Relaxed structures from a DFT study of Ru on Au's site in Au (Fm-3m)

They can include metastable forms and reference structures, such as a clean host or a free molecule. Learned potentials proposed many of the starting structures, and made any amorphous part.

A periodic cell (Au215Ru, net moment 2 μB), relaxed in r2SCAN:
216
Lattice="0 12.3734 12.3734 12.3734 0 12.3734 12.3734 12.3734 0" pbc="T T T"
Ru 0 0 0
Au 2.038 2.038 0
Au 4.114 4.114 0
Au 6.187 6.187 0
Au 8.259 8.259 0
Au 10.335 10.335 0
Au 2.038 0 2.038
Au 0 2.038 2.038
Au 12.373 10.335 2.038
Au 10.335 12.373 2.038
Au 4.12 2.059 2.059
Au 2.059 4.12 2.059
Au 6.185 4.125 2.061
Au 4.125 6.185 2.061
Au 8.249 6.189 2.061
Au 6.189 8.249 2.061
Au 10.314 8.253 2.059
Au 8.253 10.314 2.059
Au 4.114 0 4.114
Au 2.059 2.059 4.12
Au 6.185 2.061 4.125
Au 0 4.114 4.114
Au 4.123 4.123 4.123
Au 8.249 4.125 4.125
Au 2.061 6.185 4.125
Au 6.187 6.187 4.124
Au 10.312 6.189 4.125
Au 4.125 8.249 4.125
Au 8.25 8.25 4.123
Au 12.373 8.259 4.114
Au 6.189 10.312 4.125
Au 10.314 10.314 4.12
Au 14.433 10.314 4.12
Au 8.259 12.373 4.114
Au 12.373 12.373 4.14
Au 10.314 14.433 4.12
Au 6.187 0 6.187
Au 4.125 2.061 6.185
Au 8.249 2.061 6.189
Au 2.061 4.125 6.185
Au 6.187 4.124 6.187
Au 10.312 4.125 6.189
Au 0 6.187 6.187
Au 4.124 6.187 6.187
Au 8.249 6.187 6.187
Au 12.373 6.187 6.187
Au 2.061 8.249 6.189
Au 6.187 8.249 6.187
Au 10.312 8.249 6.185
Au 14.435 8.249 6.185
Au 4.125 10.312 6.189
Au 8.249 10.312 6.185
Au 12.373 10.309 6.189
Au 16.498 10.312 6.185
Au 6.187 12.373 6.187
Au 10.309 12.373 6.189
Au 14.438 12.373 6.189
Au 8.249 14.435 6.185
Au 12.373 14.438 6.189
Au 10.312 16.498 6.185
Au 6.189 2.061 8.249
Au 4.125 4.125 8.249
Au 2.061 6.189 8.249
Au 6.187 6.187 8.249
Au 10.312 6.185 8.249
Au 14.435 6.185 8.249
Au 8.249 8.249 8.249
Au 12.373 8.248 8.248
Au 16.498 8.249 8.249
Au 6.185 10.312 8.249
Au 10.311 10.311 8.249
Au 14.436 10.311 8.249
Au 18.562 10.312 8.249
Au 8.248 12.373 8.248
Au 12.373 12.373 8.249
Au 16.499 12.373 8.248
Au 6.185 14.435 8.249
Au 10.311 14.436 8.249
Au 14.436 14.436 8.249
Au 8.249 16.498 8.249
Au 12.373 16.499 8.248
Au 10.312 18.562 8.249
Au 8.259 0 8.259
Au 10.314 2.059 8.253
Au 8.25 4.123 8.25
Au 12.373 4.114 8.259
Au 0 8.259 8.259
Au 4.123 8.25 8.25
Au 2.059 10.314 8.253
Au 4.114 12.373 8.259
Au 10.335 0 10.335
Au 12.373 2.038 10.335
Au 8.253 2.059 10.314
Au 6.189 4.125 10.312
Au 10.314 4.12 10.314
Au 14.433 4.12 10.314
Au 4.125 6.189 10.312
Au 8.249 6.185 10.312
Au 12.373 6.189 10.309
Au 16.498 6.185 10.312
Au 6.185 8.249 10.312
Au 10.311 8.249 10.311
Au 14.436 8.249 10.311
Au 18.562 8.249 10.312
Au 2.059 8.253 10.314
Au 0 10.335 10.335
Au 4.12 10.314 10.314
Au 8.249 10.311 10.311
Au 12.373 10.311 10.311
Au 16.498 10.311 10.311
Au 20.626 10.314 10.314
Au 2.038 12.373 10.335
Au 6.189 12.373 10.309
Au 10.311 12.373 10.311
Au 14.436 12.373 10.311
Au 18.558 12.373 10.309
Au 4.12 14.433 10.314
Au 8.249 14.436 10.311
Au 12.373 14.436 10.311
Au 16.498 14.436 10.311
Au 6.185 16.498 10.312
Au 10.311 16.498 10.311
Au 14.436 16.498 10.311
Au 8.249 18.562 10.312
Au 12.373 18.558 10.309
Au 10.314 20.626 10.314
Au 10.335 2.038 12.373
Au 8.259 4.114 12.373
Au 12.373 4.14 12.373
Au 6.187 6.187 12.373
Au 10.309 6.189 12.373
Au 14.438 6.189 12.373
Au 8.248 8.248 12.373
Au 12.373 8.249 12.373
Au 16.499 8.248 12.373
Au 4.114 8.259 12.373
Au 2.038 10.335 12.373
Au 6.189 10.309 12.373
Au 10.311 10.311 12.373
Au 14.436 10.311 12.373
Au 18.558 10.309 12.373
Au 4.14 12.373 12.373
Au 8.249 12.373 12.373
Au 12.373 12.373 12.373
Au 16.498 12.373 12.373
Au 20.607 12.373 12.373
Au 6.189 14.438 12.373
Au 10.311 14.436 12.373
Au 14.436 14.436 12.373
Au 18.558 14.438 12.373
Au 8.248 16.499 12.373
Au 12.373 16.498 12.373
Au 16.499 16.499 12.373
Au 10.309 18.558 12.373
Au 14.438 18.558 12.373
Au 12.373 20.607 12.373
Au 10.314 4.12 14.433
Au 8.249 6.185 14.435
Au 12.373 6.189 14.438
Au 6.185 8.249 14.435
Au 10.311 8.249 14.436
Au 14.436 8.249 14.436
Au 4.12 10.314 14.433
Au 8.249 10.311 14.436
Au 12.373 10.311 14.436
Au 16.498 10.311 14.436
Au 6.189 12.373 14.438
Au 10.311 12.373 14.436
Au 14.436 12.373 14.436
Au 18.558 12.373 14.438
Au 8.249 14.436 14.436
Au 12.373 14.436 14.436
Au 16.498 14.436 14.436
Au 20.626 14.433 14.433
Au 10.311 16.498 14.436
Au 14.436 16.498 14.436
Au 18.562 16.498 14.435
Au 12.373 18.558 14.438
Au 16.498 18.562 14.435
Au 14.433 20.626 14.433
Au 10.312 6.185 16.498
Au 8.249 8.249 16.498
Au 12.373 8.248 16.499
Au 6.185 10.312 16.498
Au 10.311 10.311 16.498
Au 14.436 10.311 16.498
Au 8.248 12.373 16.499
Au 12.373 12.373 16.498
Au 16.499 12.373 16.499
Au 10.311 14.436 16.498
Au 14.436 14.436 16.498
Au 18.562 14.435 16.498
Au 12.373 16.499 16.499
Au 16.498 16.498 16.498
Au 20.624 16.496 16.496
Au 14.435 18.562 16.498
Au 18.56 18.56 16.497
Au 16.496 20.624 16.496
Au 10.312 8.249 18.562
Au 8.249 10.312 18.562
Au 12.373 10.309 18.558
Au 10.309 12.373 18.558
Au 14.438 12.373 18.558
Au 12.373 14.438 18.558
Au 16.498 14.435 18.562
Au 14.435 16.498 18.562
Au 18.56 16.497 18.56
Au 16.497 18.56 18.56
Au 20.623 18.56 18.56
Au 18.56 20.623 18.56
Au 10.314 10.314 20.626
Au 12.373 12.373 20.607
Au 14.433 14.433 20.626
Au 16.496 16.496 20.624
Au 18.56 18.56 20.623
Au 20.624 20.624 20.624
